Relaxed point defects in Y3IrO6 (R-3)

Each is one defect in a periodic cell, named by the atoms that it adds and removes. Nearby atoms may have rearranged, and its site needn't be the most stable one. Unless it was free, the lattice is the bulk crystal's, which may come from another functional.

One interstitial Ir atom (Ir7O36Y18, charge +1), loosely relaxed in r2SCAN:
61
Lattice="4.8349 -8.3743 0 -4.8349 -8.3743 0 0 0 -9.9933" pbc="T T T"
Ir -4.82 -8.396 -9.931
O 1.72 -11.625 -9.461
O -0.551 -9.515 -9.437
O -1.157 -12.801 -9.235
O 3.031 -8.073 -9.042
O -3.741 -6.911 -9.031
Y 0.876 -7.747 -8.577
Y -2.403 -5.197 -8.526
O 0.592 -1.497 -8.535
Ir -0.023 -11.245 -8.368
Y 3.118 -10.311 -8.413
Y -2.28 -8.725 -8.352
Y 1.552 -3.756 -8.444
Y -0.807 -14.614 -7.927
O -1.04 -6.895 -7.882
O -0.656 -3.964 -7.865
O 1.796 -5.84 -7.676
O 1.062 -9.694 -7.48
O -1.8 -10.865 -7.361
O 0.633 -12.953 -7.255
Ir 0.002 -5.556 -6.696
Ir 0.294 -0.79 -6.431
O 3.345 -10.082 -6.265
O -2.599 -8.575 -6.205
O -0.745 -14.859 -5.669
O 0.686 -7.231 -5.647
O -1.757 -5.266 -5.617
O 1.084 -4.145 -5.583
Y 1.393 -9.392 -5.343
Y -2.37 -10.687 -5.229
Y 0.852 -13.326 -5.101
Y -1.391 -7.359 -4.797
Y -0.841 -3.295 -4.821
Y 2.233 -5.866 -4.698
Ir -0.154 -16.429 -4.443
O -1.139 -12.455 -4.429
O 1.787 -11.385 -4.319
O -0.666 -9.488 -4.29
O 2.808 -8.271 -3.986
O -3.481 -6.933 -3.974
O 0.605 -1.534 -3.801
Ir -0.001 -11.181 -3.285
O -0.563 -3.836 -2.688
O -1.138 -7.013 -2.641
O 1.93 -5.953 -2.559
O 0.666 -12.923 -2.345
O -1.762 -10.989 -2.228
O 1.13 -9.845 -2.171
Y 0.87 -2.272 -1.787
Y 2.452 -8.081 -1.747
Y -3.227 -6.569 -1.739
Ir 0.049 -5.585 -1.651
Y 2.386 -11.641 -1.579
Y -0.814 -8.985 -1.549
Y -1.462 -13.074 -1.381
O -0.571 -15.271 -1.24
O 3.742 -9.919 -0.853
O -2.984 -8.702 -0.874
O 0.632 -7.352 -0.703
O -1.787 -5.28 -0.686
O 1.232 -4.143 -0.599
